Relaxed surfaces of ScPt3 (Pm-3m)

Miller indices refer to the conventional cell with roughly a = 4.0 Å. A slab's termination, or an adsorbate's site, needn't be the most stable one. Unless it was free, the lattice is the bulk crystal's, which may come from another functional.

A (111) slab (21 Pt and 7 Sc atoms), relaxed in r2SCAN:
28
Lattice="5.6255 0 0 2.8128 4.8718 0 0 0 28.6796" pbc="T T F"
Sc 0 0 7.44
Pt 4.24 2.448 7.483
Pt 7.011 2.448 7.483
Pt 5.626 4.848 7.483
Sc 5.626 3.248 9.704
Pt 1.404 0.811 9.761
Pt 4.222 0.811 9.761
Pt 2.813 3.251 9.761
Pt 5.626 1.624 12.048
Pt 4.219 4.06 12.048
Pt 7.032 4.06 12.048
Sc 2.813 1.624 12.058
Sc 0 0 14.34
Pt 2.813 0 14.34
Pt 1.406 2.436 14.34
Pt 4.219 2.436 14.34
Pt 1.407 0.812 16.632
Pt 4.219 0.812 16.632
Pt 2.813 3.248 16.632
Sc 5.626 3.248 16.621
Pt 5.626 1.621 18.918
Pt 4.217 4.061 18.918
Pt 7.034 4.061 18.918
Sc 2.813 1.624 18.976
Sc 0 0 21.24
Pt 2.813 0.024 21.196
Pt 1.427 2.424 21.196
Pt 4.198 2.424 21.196

A (110) slab (36 Pt and 12 Sc atoms), relaxed in r2SCAN:
48
Lattice="5.6255 0 0 0 7.9557 0 0 0 31.7765" pbc="T T F"
Pt 1.39 5.967 7.609
Pt 4.236 5.967 7.609
Pt 2.813 0.031 8.934
Pt 2.813 3.947 8.934
Sc 0 3.996 8.873
Sc 0 7.938 8.873
Pt 1.399 1.989 10.162
Pt 4.227 1.989 10.162
Pt 1.402 5.967 10.307
Pt 4.224 5.967 10.307
Pt 0 0.031 11.655
Sc 2.813 0.036 11.674
Pt 0 3.947 11.655
Sc 2.813 3.941 11.674
Pt 1.397 1.989 13.09
Pt 4.228 1.989 13.09
Pt 1.409 5.967 13.059
Pt 4.217 5.967 13.059
Sc 0 0.002 14.487
Pt 2.813 0.004 14.482
Sc 0 3.976 14.487
Pt 2.813 3.974 14.482
Pt 1.41 1.989 15.911
Pt 4.216 1.989 15.911
Pt 1.403 5.967 15.866
Pt 4.223 5.967 15.866
Pt 0 3.982 17.294
Sc 2.813 3.98 17.29
Pt 0 7.952 17.294
Sc 2.813 7.954 17.29
Pt 1.404 1.989 18.718
Pt 4.222 1.989 18.718
Pt 1.416 5.967 18.686
Pt 4.21 5.967 18.686
Sc 0 4.014 20.103
Pt 2.813 4.009 20.121
Sc 0 7.919 20.103
Pt 2.813 7.925 20.121
Pt 1.411 1.989 21.469
Pt 4.215 1.989 21.469
Pt 1.414 5.967 21.615
Pt 4.211 5.967 21.615
Pt 0 4.009 22.843
Pt 0 7.925 22.843
Sc 2.813 0.018 22.904
Sc 2.813 3.96 22.904
Pt 1.423 1.989 24.167
Pt 4.202 1.989 24.167

A (221) slab (48 Pt and 16 Sc atoms), relaxed in r2SCAN:
64
Lattice="5.6255 0 0 0 16.8765 0 0 0 25.5075" pbc="T T F"
Pt 1.422 1.269 7.574
Pt 4.204 1.269 7.574
Sc 0 7.442 8.187
Pt 0 15.834 8.175
Sc 2.813 15.903 8.172
Pt 2.813 7.407 8.279
Pt 1.407 5.167 8.772
Pt 4.218 5.167 8.772
Pt 1.383 13.606 8.831
Pt 4.242 13.606 8.831
Sc 2.813 2.813 9.367
Pt 0 2.855 9.412
Sc 0 11.276 9.416
Pt 2.813 11.273 9.457
Pt 1.39 8.98 9.961
Pt 4.235 8.98 9.961
Pt 1.408 0.487 10.152
Pt 4.217 0.487 10.152
Pt 0 6.597 10.746
Sc 2.813 6.553 10.745
Sc 0 14.987 10.761
Pt 2.813 15.006 10.83
Pt 1.404 4.206 11.422
Pt 4.221 4.206 11.422
Pt 1.408 12.661 11.458
Pt 4.217 12.661 11.458
Pt 0 10.308 12.029
Sc 2.813 10.297 12.018
Sc 0 1.898 12.095
Pt 2.813 1.884 12.11
Pt 1.392 7.963 12.738
Pt 4.234 7.963 12.738
Pt 1.392 16.414 12.77
Pt 4.234 16.414 12.77
Sc 0 5.603 13.412
Pt 2.813 5.617 13.398
Pt 0 14.069 13.478
Sc 2.813 14.08 13.489
Pt 1.408 11.716 14.05
Pt 4.217 11.716 14.05
Pt 1.404 3.295 14.086
Pt 4.221 3.295 14.086
Sc 0 9.39 14.747
Pt 2.813 9.372 14.677
Pt 0 0.904 14.762
Sc 2.813 0.948 14.762
Pt 1.408 7.014 15.355
Pt 4.217 7.014 15.355
Pt 1.39 15.397 15.546
Pt 4.235 15.397 15.546
Pt 0 4.645 16.095
Sc 2.813 4.688 16.141
Sc 0 13.101 16.091
Pt 2.813 13.104 16.051
Pt 1.407 2.333 16.736
Pt 4.218 2.333 16.736
Pt 1.383 10.771 16.677
Pt 4.242 10.771 16.677
Pt 2.813 0.094 17.229
Sc 0 0.058 17.32
Pt 0 8.543 17.333
Sc 2.813 8.474 17.335
Pt 1.422 6.232 17.933
Pt 4.204 6.232 17.933

A (211) slab (42 Pt and 14 Sc atoms), relaxed in r2SCAN:
56
Lattice="5.6255 0 0 0 13.7796 0 0 0 26.2676" pbc="T T F"
Pt 1.43 0.11 7.623
Pt 4.195 0.11 7.623
Sc 0 2.304 8.298
Pt 2.813 2.327 8.326
Sc 0 9.174 8.358
Pt 2.813 9.284 8.367
Pt 1.386 4.602 9.084
Pt 4.24 4.602 9.084
Pt 1.366 11.493 9.057
Pt 4.259 11.493 9.057
Sc 2.813 6.911 9.741
Pt 0 6.872 9.766
Sc 2.813 0.017 9.927
Pt 0 13.758 9.946
Pt 1.404 2.308 10.742
Pt 4.222 2.308 10.742
Pt 1.397 9.163 10.693
Pt 4.228 9.163 10.693
Sc 0 4.629 11.454
Pt 2.813 4.609 11.511
Sc 0 11.461 11.501
Pt 2.813 11.479 11.524
Pt 1.416 6.902 12.29
Pt 4.21 6.902 12.29
Pt 1.401 13.764 12.351
Pt 4.225 13.764 12.351
Pt 0 2.297 13.134
Sc 2.813 2.297 13.134
Pt 0 9.186 13.134
Sc 2.813 9.186 13.134
Pt 1.401 4.609 13.916
Pt 4.225 4.609 13.916
Pt 1.416 11.471 13.978
Pt 4.21 11.471 13.978
Pt 2.813 6.894 14.744
Sc 0 6.912 14.767
Sc 0 13.744 14.814
Pt 2.813 13.763 14.757
Pt 1.404 2.285 15.525
Pt 4.222 2.285 15.525
Pt 1.397 9.209 15.574
Pt 4.228 9.209 15.574
Pt 0 4.615 16.321
Sc 2.813 4.576 16.341
Pt 0 11.501 16.501
Sc 2.813 11.462 16.526
Pt 1.366 6.879 17.211
Pt 4.259 6.879 17.211
Pt 1.386 13.771 17.184
Pt 4.24 13.771 17.184
Pt 2.813 2.266 17.941
Pt 2.813 9.089 17.9
Sc 0 9.199 17.909
Sc 0 2.289 17.969
Pt 1.43 4.483 18.645
Pt 4.195 4.483 18.645
